Relaxed structures: P42/mnm IrO2(100) on F-43m BeTe(110)

3 cells of IrO2(100) on 2 of BeTe(110), with [01-1] along [001]; the film is strained by +3.2% and +3.1% in the plane and −4.4% along its normal. The learned potential PET-MAD placed the film on the substrate, for up to three pairs of terminations. DFT then relaxed up to 6 Å on each side of the interface, with the rest of the substrate held and the rest of the film rigid, and the same atoms of each slab alone.

The interface (20 Be, 18 Ir, 36 O and 20 Te atoms), relaxed in r2SCAN+rVV10:
94
Lattice="0 5.6448 0 -7.983 0 0 0 0 46.08" pbc="T T F"
Te -7.978 1.301 7.042
Te -3.986 1.301 7.042
Be -5.982 2.413 7.683
Be -1.99 2.413 7.683
Be -7.981 0.013 9.123
Be -3.989 0.013 9.123
Te -5.985 4.237 9.206
Te -1.993 4.237 9.206
Te -7.981 1.399 11.17
Te -3.989 1.399 11.17
Be -5.985 2.812 11.197
Be -1.994 2.812 11.197
Be -3.991 0 13.167
Be 0 0 13.167
Te -5.987 4.234 13.167
Te -1.996 4.234 13.167
Te -3.991 1.411 15.163
Te 0 1.411 15.163
Be -5.987 2.822 15.163
Be -1.996 2.822 15.163
Be -3.991 0 17.158
Be 0 0 17.158
Te -5.987 4.234 17.158
Te -1.996 4.234 17.158
Te -3.991 1.411 19.154
Te 0 1.411 19.154
Be -5.987 2.822 19.154
Be -1.996 2.822 19.154
Te -6.005 4.245 21.134
Te -1.968 4.256 21.119
Be -3.974 5.616 21.144
Be -0.007 0.048 21.176
Te -3.966 1.451 23.085
Be -6 2.717 23.051
Be -2.044 2.869 23.083
Te -0.043 1.377 23.236
Te -5.751 4.404 24.738
Te -2.237 4.245 25.087
Be -0.024 5.184 25.159
Be -3.063 0.807 25.288
O -2.652 1.558 26.486
O -5.364 3.459 26.506
O -7.883 5.516 26.603
Ir -3.418 3.295 27.27
Ir -0.79 1.417 27.468
Ir -6.102 5.197 27.475
O -4.246 4.983 28.106
O -6.905 1.268 28.162
O -1.617 3.066 28.159
O -1.711 0.141 28.578
O -7.01 3.955 28.643
O -4.311 2.132 28.656
Ir -3.47 0.491 29.487
Ir -6.107 2.386 29.525
Ir -0.821 4.244 29.508
O -5.281 0.745 30.342
O -2.632 4.511 30.341
O -7.943 2.624 30.353
O -2.624 1.691 30.797
O -5.275 3.584 30.814
O -7.949 5.454 30.791
Ir -0.809 1.436 31.645
Ir -3.466 3.321 31.646
Ir -6.127 5.203 31.644
O -6.968 1.19 32.474
O -1.646 3.072 32.474
O -4.307 4.953 32.474
O -1.647 0.251 32.956
O -4.308 2.132 32.956
O -6.969 4.014 32.956
Ir -3.471 0.498 33.783
Ir -6.132 2.38 33.783
Ir -0.81 4.262 33.783
O -5.285 0.755 34.642
O -7.946 2.637 34.642
O -2.624 4.519 34.642
O -2.621 1.702 35.069
O -5.282 3.584 35.069
O -7.943 5.466 35.069
Ir -0.813 1.438 35.932
Ir -3.474 3.319 35.932
Ir -6.135 5.201 35.932
O -7.01 1.14 36.838
O -1.688 3.021 36.838
O -4.349 4.903 36.838
O -1.648 0.259 37.227
O -4.309 2.141 37.227
O -6.97 4.022 37.227
Ir -3.499 0.463 38.056
Ir -6.16 2.345 38.056
Ir -0.838 4.226 38.056
O -5.146 0.955 39.023
O -7.807 2.836 39.023
O -2.485 4.718 39.023

The strained slab of P42/mnm IrO2(100) alone (18 Ir and 36 O atoms), relaxed in r2SCAN+rVV10:
54
Lattice="0 5.6448 0 -7.983 0 0 0 0 25.92" pbc="T T F"
O -2.543 1.806 6.72
O -5.204 3.687 6.72
O -7.865 5.569 6.72
Ir -0.825 1.411 7.628
Ir -3.486 3.293 7.628
Ir -6.147 5.174 7.628
O -6.954 1.21 8.428
O -1.632 3.091 8.428
O -4.293 4.973 8.428
O -1.667 0.218 8.878
O -4.328 2.1 8.878
O -6.989 3.981 8.878
Ir -3.47 0.495 9.75
Ir -6.13 2.377 9.75
Ir -0.809 4.258 9.75
O -5.284 0.756 10.594
O -7.945 2.637 10.594
O -2.623 4.519 10.594
O -2.618 1.703 11.049
O -5.279 3.585 11.049
O -7.94 5.466 11.049
Ir -0.804 1.445 11.895
Ir -3.465 3.327 11.896
Ir -6.126 5.208 11.896
O -6.965 1.197 12.723
O -1.643 3.079 12.723
O -4.304 4.96 12.723
O -1.644 0.258 13.205
O -4.305 2.14 13.205
O -6.966 4.021 13.205
Ir -3.468 0.505 14.032
Ir -6.129 2.387 14.032
Ir -0.807 4.269 14.032
O -5.282 0.763 14.891
O -7.943 2.644 14.891
O -2.621 4.526 14.891
O -2.618 1.71 15.318
O -5.279 3.591 15.318
O -7.94 5.473 15.318
Ir -0.81 1.445 16.181
Ir -3.471 3.326 16.181
Ir -6.132 5.208 16.181
O -7.007 1.147 17.087
O -1.685 3.029 17.087
O -4.346 4.91 17.087
O -1.645 0.266 17.476
O -4.306 2.148 17.476
O -6.967 4.029 17.476
Ir -3.496 0.47 18.305
Ir -6.157 2.352 18.305
Ir -0.835 4.234 18.305
O -5.143 0.962 19.272
O -7.804 2.844 19.272
O -2.482 4.725 19.272
